Relaxed structures from a DFT study of the reaction PH3(g) → PH2* + H* (dissociative adsorption) at two bonded surface atoms (bare Si and bare Si) on otherwise H-covered Si(110)

They can include metastable forms and reference structures, such as a clean host or a free molecule. Learned potentials proposed many of the starting structures, and made any amorphous part.

A slab (H25PSi60), relaxed in r2SCAN+rVV10 with the first 24 atoms held:
86
Lattice="11.5311 0 0 0 10.8716 0 0 0 25" pbc="T T F"
H 0 0.499 6
H 3.844 0.499 6
H 7.687 0.499 6
H 1.922 3.578 6
H 5.766 3.578 6
H 9.609 3.578 6
H 0 5.934 6
H 3.844 5.934 6
H 7.687 5.934 6
H 1.922 9.014 6
H 5.766 9.014 6
H 9.609 9.014 6
Si 0 1.359 7.217
Si 3.844 1.359 7.217
Si 7.687 1.359 7.217
Si 1.922 2.718 7.217
Si 5.766 2.718 7.217
Si 9.609 2.718 7.217
Si 0 6.795 7.217
Si 3.844 6.795 7.217
Si 7.687 6.795 7.217
Si 1.922 8.154 7.217
Si 5.766 8.154 7.217
Si 9.609 8.154 7.217
Si 7.686 0.002 9.129
Si 1.924 4.078 9.128
Si 5.765 4.072 9.137
Si 9.608 4.077 9.13
Si -0.001 5.434 9.128
Si 3.847 5.434 9.129
Si 7.685 5.433 9.128
Si 1.922 9.514 9.131
Si 5.767 9.514 9.128
Si 9.606 9.516 9.129
Si 3.844 10.87 9.13
Si 11.53 10.87 9.129
Si 3.853 1.363 11.048
Si 7.678 1.358 11.048
Si 11.527 1.363 11.044
Si 1.922 2.714 11.045
Si 9.601 2.716 11.048
Si 3.847 6.791 11.05
Si 7.69 6.788 11.049
Si 11.525 6.801 11.041
Si 1.924 8.149 11.046
Si 5.77 8.147 11.041
Si 9.604 8.158 11.048
Si 5.769 2.735 11.075
Si 1.919 4.105 12.942
Si 7.685 0.027 12.984
Si 11.525 0 12.961
Si 5.77 4.034 13.043
Si 9.598 4.069 12.971
Si 3.868 5.424 12.962
Si 7.671 5.424 12.965
Si 11.512 5.433 12.952
Si 1.91 9.511 12.967
Si 5.788 9.506 12.958
Si 9.596 9.522 12.967
Si 3.853 10.839 12.957
Si 3.988 1.589 14.656
Si 1.924 2.721 14.836
Si 7.588 1.437 14.864
Si 11.53 1.37 14.866
Si 9.583 2.694 14.88
Si 3.836 6.791 14.873
Si 7.692 6.79 14.878
Si 11.51 6.789 14.864
Si 1.905 8.118 14.856
Si 5.765 8.125 14.86
Si 9.601 8.149 14.872
Si 5.81 2.982 15.162
H 0.041 0.5 16.085
H 7.65 0.526 16.059
H 1.991 3.557 16.076
H 9.616 3.579 16.086
H 3.827 5.941 16.103
H 7.698 5.936 16.104
H 11.519 5.919 16.081
H 1.874 8.978 16.084
H 5.761 9.003 16.077
H 9.612 9.013 16.093
P 4.002 0.596 16.727
H 3.209 10.354 17.079
H 5.277 0.199 17.167
H 3.636 1.545 17.697

A slab (H25PSi60), relaxed in r2SCAN+rVV10 with the first 24 atoms held:
86
Lattice="11.5311 0 0 0 10.8716 0 0 0 25" pbc="T T F"
H 0 0.499 6
H 3.844 0.499 6
H 7.687 0.499 6
H 1.922 3.578 6
H 5.766 3.578 6
H 9.609 3.578 6
H 0 5.934 6
H 3.844 5.934 6
H 7.687 5.934 6
H 1.922 9.014 6
H 5.766 9.014 6
H 9.609 9.014 6
Si 0 1.359 7.217
Si 3.844 1.359 7.217
Si 7.687 1.359 7.217
Si 1.922 2.718 7.217
Si 5.766 2.718 7.217
Si 9.609 2.718 7.217
Si 0 6.795 7.217
Si 3.844 6.795 7.217
Si 7.687 6.795 7.217
Si 1.922 8.154 7.217
Si 5.766 8.154 7.217
Si 9.609 8.154 7.217
Si 0.001 0 9.13
Si 3.844 0.005 9.137
Si 1.923 4.074 9.131
Si 5.764 4.079 9.13
Si 9.609 4.079 9.129
Si 0.003 5.433 9.129
Si 3.841 5.435 9.128
Si 7.687 5.435 9.13
Si 1.924 9.516 9.128
Si 5.761 9.514 9.13
Si 9.61 9.515 9.128
Si 7.684 10.87 9.128
Si 0.005 1.364 11.046
Si 7.683 1.36 11.046
Si 1.93 2.717 11.05
Si 5.754 2.714 11.047
Si 9.609 2.714 11.043
Si 0.007 6.791 11.049
Si 3.838 6.799 11.043
Si 7.683 6.801 11.044
Si 9.616 8.147 11.041
Si 3.84 1.342 11.075
Si 1.92 8.164 11.051
Si 5.759 8.157 11.052
Si 7.685 10.836 12.941
Si 0.005 0.014 12.969
Si 3.842 0.054 13.049
Si 1.923 4.046 12.989
Si 5.758 4.103 12.959
Si 9.615 4.078 12.958
Si 0.013 5.426 12.967
Si 3.82 5.437 12.96
Si 7.696 5.435 12.96
Si 1.936 9.54 12.96
Si 5.734 9.517 12.97
Si 9.626 9.514 12.951
Si 5.632 2.499 14.681
Si 7.688 1.349 14.83
Si 0.027 1.385 14.883
Si 2.023 2.64 14.875
Si 9.609 2.706 14.861
Si 0.003 6.802 14.869
Si 3.815 6.829 14.856
Si 7.701 6.821 14.853
Si 5.762 8.143 14.883
Si 1.902 8.176 14.867
Si 9.622 8.157 14.863
Si 3.808 1.103 15.176
H 7.634 0.518 16.075
H 11.515 0.495 16.086
H 1.962 3.555 16.067
H 9.559 3.576 16.081
H 0.002 5.943 16.094
H 7.749 5.947 16.073
H 3.758 5.959 16.077
H 1.9 9.022 16.098
H 5.776 8.994 16.112
H 9.611 9.026 16.081
P 5.771 3.661 16.69
H 5.675 5.062 16.746
H 6.941 3.432 17.441
H 4.77 3.257 17.593
